Relaxed crystal structures

Sc2Sn3Bi (I41/amd), relaxed in r2SCAN:
{"group": "I4_1/amd", "origin": 2, "cell": {"a": 4.316, "c": 31.819}, "sites": [["Sc", "8e", 0, 0.25, 0.2008], ["Sn", "4a", 0, 0.75, 0.125], ["Sn", "8e", 0, 0.25, 0.0315], ["Bi", "4b", 0, 0.25, 0.375]]}

CsSc2SnTe2 (P-3m1), relaxed in r2SCAN:
{"group": "P-3m1", "cell": {"a": 4.182, "c": 12.688}, "sites": [["Sn", "1a", 0, 0, 0], ["Cs", "1b", 0, 0, 0.5], ["Sc", "2d", "1/3", "2/3", 0.1456], ["Te", "2d", "2/3", "1/3", 0.2735]]}

CsSc2SbTe2 (P-3m1), relaxed in r2SCAN:
{"group": "P-3m1", "cell": {"a": 4.272, "c": 12.28}, "sites": [["Sb", "1a", 0, 0, 0], ["Cs", "1b", 0, 0, 0.5], ["Sc", "2d", "1/3", "2/3", 0.1372], ["Te", "2d", "2/3", "1/3", 0.2684]]}

CsSc2ZrTe2 (P4/mmm), relaxed in r2SCAN:
{"group": "P4/mmm", "cell": {"a": 3.906, "c": 11.558}, "sites": [["Zr", "1a", 0, 0, 0], ["Cs", "1d", 0.5, 0.5, 0.5], ["Sc", "2h", 0.5, 0.5, 0.1464], ["Te", "2g", 0, 0, 0.2604]]}

CsSc2ThTe2 (P4/mmm), relaxed in r2SCAN:
{"group": "P4/mmm", "cell": {"a": 3.887, "c": 12.151}, "sites": [["Th", "1a", 0, 0, 0], ["Cs", "1d", 0.5, 0.5, 0.5], ["Sc", "2h", 0.5, 0.5, 0.1639], ["Te", "2g", 0, 0, 0.2711]]}

KSc2ThTe2 (P4/mmm), relaxed in r2SCAN:
{"group": "P4/mmm", "cell": {"a": 3.853, "c": 11.538}, "sites": [["Th", "1a", 0, 0, 0], ["K", "1d", 0.5, 0.5, 0.5], ["Sc", "2h", 0.5, 0.5, 0.1734], ["Te", "2g", 0, 0, 0.2878]]}

CsSc2Si2Te2 (P-3m1), relaxed in r2SCAN:
{"group": "P-3m1", "cell": {"a": 4.052, "c": 13.124}, "sites": [["Cs", "1b", 0, 0, 0.5], ["Sc", "2c", 0, 0, 0.1442], ["Si", "2d", "1/3", "2/3", 0.9847], ["Te", "2d", "1/3", "2/3", 0.2767]]}

CsY2Si2Te2 (P-3m1), relaxed in r2SCAN:
{"group": "P-3m1", "cell": {"a": 4.204, "c": 13.524}, "sites": [["Cs", "1b", 0, 0, 0.5], ["Y", "2c", 0, 0, 0.1496], ["Si", "2d", "1/3", "2/3", 0.988], ["Te", "2d", "1/3", "2/3", 0.2866]]}

CsScThBTe2 (P3m1), relaxed in r2SCAN:
{"group": "P3m1", "cell": {"a": 4.255, "c": 11.823}, "sites": [["B", "1a", 0, 0, 0], ["Sc", "1b", "1/3", "2/3", 0.1102], ["Te", "1c", "2/3", "1/3", 0.2404], ["Cs", "1a", 0, 0, 0.4855], ["Te", "1b", "1/3", "2/3", 0.7204], ["Th", "1c", "2/3", "1/3", 0.8966]]}

CsScGaThTe2 (P3m1), relaxed in r2SCAN:
{"group": "P3m1", "cell": {"a": 4.506, "c": 11.754}, "sites": [["Ga", "1a", 0, 0, 0], ["Sc", "1b", "1/3", "2/3", 0.1148], ["Te", "1c", "2/3", "1/3", 0.2354], ["Cs", "1a", 0, 0, 0.4752], ["Te", "1b", "1/3", "2/3", 0.7092], ["Th", "1c", "2/3", "1/3", 0.8731]]}

CsYScThTe2 (P4mm), relaxed in r2SCAN:
{"group": "P4mm", "cell": {"a": 3.976, "c": 12.211}, "sites": [["Th", "1a", 0, 0, 0], ["Sc", "1b", 0.5, 0.5, 0.1616], ["Te", "1a", 0, 0, 0.267], ["Cs", "1b", 0.5, 0.5, 0.4925], ["Te", "1a", 0, 0, 0.719], ["Y", "1b", 0.5, 0.5, 0.8301]]}

CsScZr2SbTe (P4mm), relaxed in r2SCAN:
{"group": "P4mm", "cell": {"a": 3.871, "c": 11.673}, "sites": [["Zr", "1a", 0, 0, 0], ["Sc", "1b", 0.5, 0.5, 0.1518], ["Te", "1a", 0, 0, 0.2599], ["Cs", "1b", 0.5, 0.5, 0.5069], ["Sb", "1a", 0, 0, 0.7448], ["Zr", "1b", 0.5, 0.5, 0.8546]]}

CsSc2ZrTe2 (P4/mmm), relaxed in PBEsol:
{"group": "P4/mmm", "cell": {"a": 3.82, "c": 11.39}, "sites": [["Zr", "1a", 0, 0, 0], ["Cs", "1d", 0.5, 0.5, 0.5], ["Sc", "2h", 0.5, 0.5, 0.1481], ["Te", "2g", 0, 0, 0.2611]]}

CsSc2ThTe2 (P4mm), relaxed in r2SCAN:
{"group": "P4mm", "cell": {"a": 4.092, "c": 11.597}, "sites": [["Sc", "1a", 0, 0, 0], ["Sc", "1b", 0.5, 0.5, 0.1518], ["Te", "1a", 0, 0, 0.2574], ["Cs", "1b", 0.5, 0.5, 0.4931], ["Te", "1a", 0, 0, 0.7262], ["Th", "1b", 0.5, 0.5, 0.8544]]}

RbSc2ThTe2 (P4/mmm), relaxed in r2SCAN:
{"group": "P4/mmm", "cell": {"a": 3.872, "c": 11.8}, "sites": [["Th", "1a", 0, 0, 0], ["Rb", "1d", 0.5, 0.5, 0.5], ["Sc", "2h", 0.5, 0.5, 0.1686], ["Te", "2g", 0, 0, 0.2799]]}

CsLuScThTe2 (P4mm), relaxed in r2SCAN:
{"group": "P4mm", "cell": {"a": 3.937, "c": 12.207}, "sites": [["Th", "1a", 0, 0, 0], ["Sc", "1b", 0.5, 0.5, 0.163], ["Te", "1a", 0, 0, 0.269], ["Cs", "1b", 0.5, 0.5, 0.4955], ["Te", "1a", 0, 0, 0.7226], ["Lu", "1b", 0.5, 0.5, 0.8343]]}

CsSc2ThTe2 (P-3m1), relaxed in r2SCAN:
{"group": "P-3m1", "cell": {"a": 3.961, "c": 14.633}, "sites": [["Th", "1a", 0, 0, 0], ["Cs", "1b", 0, 0, 0.5], ["Sc", "2d", "1/3", "2/3", 0.1822], ["Te", "2d", "2/3", "1/3", 0.2998]]}

CsSc2ThTe2 (Amm2), relaxed in r2SCAN:
{"group": "Amm2", "cell": {"a": 3.896, "b": 3.885, "c": 24.955}, "sites": [["Th", "2a", 0, 0, 0], ["Te", "2a", 0, 0, 0.1328], ["Te", "2a", 0, 0, 0.8688], ["Sc", "2b", 0.5, 0, 0.5803], ["Sc", "2b", 0.5, 0, 0.4183], ["Cs", "2b", 0.5, 0, 0.7412]]}
